Relaxed crystal structures

UPtAs (F-43m), relaxed in r2SCAN:
{"group": "F-43m", "cell": {"a": 6.506}, "sites": [["U", "4a", 0, 0, 0], ["Pt", "4c", 0.25, 0.25, 0.25], ["As", "4b", 0.5, 0.5, 0.5]]}

UPtSi (Cmcm), relaxed in r2SCAN:
{"group": "Cmcm", "cell": {"a": 4.182, "b": 7.41, "c": 7.742}, "sites": [["U", "4a", 0, 0, 0], ["Pt", "4c", 0, 0.3383, 0.25], ["Si", "4c", 0, 0.6678, 0.25]]}

UPdGe (Pnma), relaxed in r2SCAN:
{"group": "Pnma", "cell": {"a": 7.169, "b": 4.5, "c": 7.495}, "sites": [["U", "4c", 0.0065, 0.25, 0.7184], ["Pd", "4c", 0.2931, 0.25, 0.4224], ["Ge", "4c", 0.2094, 0.25, 0.0881]]}
